Relaxed structures: P-3m1 Nd2O3(0001) on R-3m Bi2Te3(0001)

4 cells of Nd2O3(0001) on 3 of Bi2Te3(0001), with [2-1-10] along [10-10]; the film is strained by −0.9% and −0.9% in the plane and +1.4% along its normal. The learned potential PET-MAD placed the film on the substrate, for up to three pairs of terminations. DFT then relaxed up to 6 Å on each side of the interface, with the rest of the substrate held and the rest of the film rigid, and the same atoms of each slab alone.

The interface (18 Bi, 32 Nd, 48 O and 27 Te atoms), relaxed in r2SCAN+rVV10:
125
Lattice="0 7.6092 0 -6.5898 -3.8046 0 0 0 69.12" pbc="T T F"
Te -6.583 -3.8 7.294
Te -4.386 0.005 7.294
Te -2.189 3.81 7.294
Bi -4.386 -2.531 9.001
Bi -6.583 1.273 9.001
Bi -2.19 1.273 9.001
Te -6.586 -1.264 11.065
Te -2.193 -1.264 11.065
Te -4.39 2.54 11.065
Bi -4.393 0 13.101
Bi 0 0 13.101
Bi -2.197 3.805 13.101
Te -4.393 -2.536 14.82
Te -2.197 1.268 14.82
Te 0 5.073 14.82
Te -2.197 -1.268 17.833
Te -4.393 2.536 17.833
Te 0 2.536 17.833
Bi -4.393 0 19.552
Bi 0 0 19.552
Bi -2.197 3.805 19.552
Te -4.393 -2.536 21.59
Te -2.197 1.268 21.59
Te 0 5.073 21.59
Bi -2.197 -1.268 23.629
Bi -4.393 2.536 23.629
Bi 0 2.536 23.629
Te -4.393 0 25.348
Te 0 0 25.348
Te -2.197 3.805 25.348
Te -4.393 -2.536 28.36
Te -2.197 1.268 28.36
Te 0 5.073 28.36
Bi -2.197 -1.268 30.079
Bi -4.393 2.536 30.079
Bi 0 2.536 30.079
Te -6.584 -3.777 32.118
Te -4.376 -0.018 32.125
Te -2.225 3.799 32.115
Bi -4.402 -2.527 34.157
Bi -6.587 1.267 34.155
Bi -2.198 1.264 34.174
Te -4.426 2.502 35.868
Te -0.005 2.582 35.875
Te -2.165 6.332 35.874
O -0.31 5.231 38.841
O -3.638 -0.463 38.852
O -0.319 1.407 38.885
O -3.586 3.368 38.884
Nd -4.712 -2.362 39.538
Nd -1.434 -0.491 39.497
Nd -4.708 1.453 39.495
Nd -1.393 3.335 39.52
O -5.815 -0.465 41.026
O -2.523 1.428 41.032
O -5.802 3.32 41.032
O -2.502 5.262 41.026
Nd -3.609 -0.462 42.52
Nd -0.321 1.432 42.519
Nd -3.614 3.332 42.519
Nd -0.315 5.243 42.52
O -4.711 -2.37 43.174
O -1.415 -0.466 43.188
O -4.71 1.436 43.189
O -1.416 3.337 43.178
O -3.613 -0.467 44.925
O -0.318 1.435 44.925
O -3.613 3.338 44.925
O -0.318 5.24 44.925
Nd -4.71 -2.369 45.586
Nd -1.415 -0.466 45.586
Nd -4.71 1.436 45.586
Nd -1.415 3.338 45.586
O -5.808 -0.468 47.091
O -2.513 1.434 47.091
O -5.808 3.336 47.091
O -2.513 5.239 47.091
Nd -3.611 -0.466 48.595
Nd -0.316 1.436 48.595
Nd -3.611 3.339 48.595
Nd -0.316 5.241 48.595
O -4.71 -2.369 49.258
O -1.415 -0.466 49.258
O -4.71 1.436 49.258
O -1.415 3.338 49.258
O -3.613 -0.467 50.995
O -0.318 1.435 50.995
O -3.613 3.338 50.995
O -0.318 5.24 50.995
Nd -4.71 -2.369 51.656
Nd -1.415 -0.466 51.656
Nd -4.71 1.436 51.656
Nd -1.415 3.338 51.656
O -5.808 -0.468 53.161
O -2.513 1.434 53.161
O -5.808 3.336 53.161
O -2.513 5.239 53.161
Nd -3.611 -0.466 54.665
Nd -0.316 1.436 54.665
Nd -3.611 3.339 54.665
Nd -0.316 5.241 54.665
O -4.71 -2.369 55.328
O -1.415 -0.466 55.328
O -4.71 1.436 55.328
O -1.415 3.338 55.328
O -3.611 -0.466 57.133
O -0.316 1.436 57.133
O -3.611 3.338 57.133
O -0.316 5.241 57.133
Nd -4.711 -2.369 57.846
Nd -1.416 -0.467 57.846
Nd -4.711 1.435 57.846
Nd -1.416 3.337 57.846
O -5.803 -0.464 59.397
O -2.508 1.439 59.397
O -5.803 3.341 59.397
O -2.508 5.243 59.397
Nd -3.612 -0.466 60.978
Nd -0.317 1.436 60.978
Nd -3.612 3.338 60.978
Nd -0.317 5.24 60.978
O -4.71 -2.369 61.681
O -1.415 -0.467 61.681
O -4.71 1.436 61.681
O -1.415 3.338 61.681

The strained slab of P-3m1 Nd2O3(0001) alone (32 Nd and 48 O atoms), relaxed in r2SCAN+rVV10:
80
Lattice="0 7.6092 0 -6.5898 -3.8046 0 0 0 38.4" pbc="T T F"
O -3.618 -0.466 7.892
O -0.323 1.437 7.892
O -3.618 3.339 7.892
O -0.323 5.241 7.891
Nd -4.716 -2.368 8.558
Nd -1.422 -0.466 8.558
Nd -4.716 1.437 8.558
Nd -1.421 3.339 8.558
O -5.815 -0.466 10.083
O -2.52 1.437 10.083
O -5.814 3.339 10.083
O -2.52 5.242 10.083
Nd -3.618 -0.466 11.584
Nd -0.324 1.436 11.584
Nd -3.619 3.338 11.584
Nd -0.324 5.241 11.584
O -4.717 -2.368 12.25
O -1.422 -0.466 12.251
O -4.717 1.436 12.251
O -1.422 3.339 12.25
O -3.619 -0.466 14
O -0.324 1.436 14
O -3.619 3.338 14
O -0.324 5.241 14
Nd -4.716 -2.368 14.662
Nd -1.421 -0.466 14.662
Nd -4.716 1.437 14.662
Nd -1.421 3.339 14.662
O -5.814 -0.468 16.167
O -2.519 1.435 16.167
O -5.814 3.337 16.167
O -2.519 5.239 16.167
Nd -3.617 -0.465 17.671
Nd -0.322 1.437 17.671
Nd -3.617 3.339 17.671
Nd -0.322 5.241 17.671
O -4.716 -2.368 18.333
O -1.421 -0.466 18.333
O -4.716 1.436 18.333
O -1.421 3.339 18.333
O -3.619 -0.466 20.07
O -0.324 1.436 20.07
O -3.619 3.338 20.07
O -0.324 5.241 20.07
Nd -4.716 -2.368 20.732
Nd -1.421 -0.466 20.732
Nd -4.716 1.437 20.732
Nd -1.421 3.339 20.732
O -5.814 -0.468 22.237
O -2.519 1.435 22.237
O -5.814 3.337 22.237
O -2.519 5.239 22.237
Nd -3.617 -0.465 23.741
Nd -0.322 1.437 23.741
Nd -3.617 3.339 23.741
Nd -0.322 5.241 23.741
O -4.716 -2.368 24.403
O -1.421 -0.466 24.403
O -4.716 1.436 24.403
O -1.421 3.339 24.403
O -3.617 -0.466 26.208
O -0.322 1.437 26.208
O -3.617 3.339 26.208
O -0.322 5.241 26.208
Nd -4.717 -2.369 26.922
Nd -1.422 -0.467 26.922
Nd -4.717 1.436 26.922
Nd -1.422 3.338 26.922
O -5.809 -0.463 28.473
O -2.514 1.439 28.473
O -5.809 3.341 28.473
O -2.514 5.244 28.473
Nd -3.618 -0.466 30.053
Nd -0.324 1.436 30.053
Nd -3.618 3.339 30.053
Nd -0.324 5.241 30.053
O -4.716 -2.368 30.757
O -1.421 -0.466 30.757
O -4.716 1.436 30.757
O -1.421 3.339 30.757
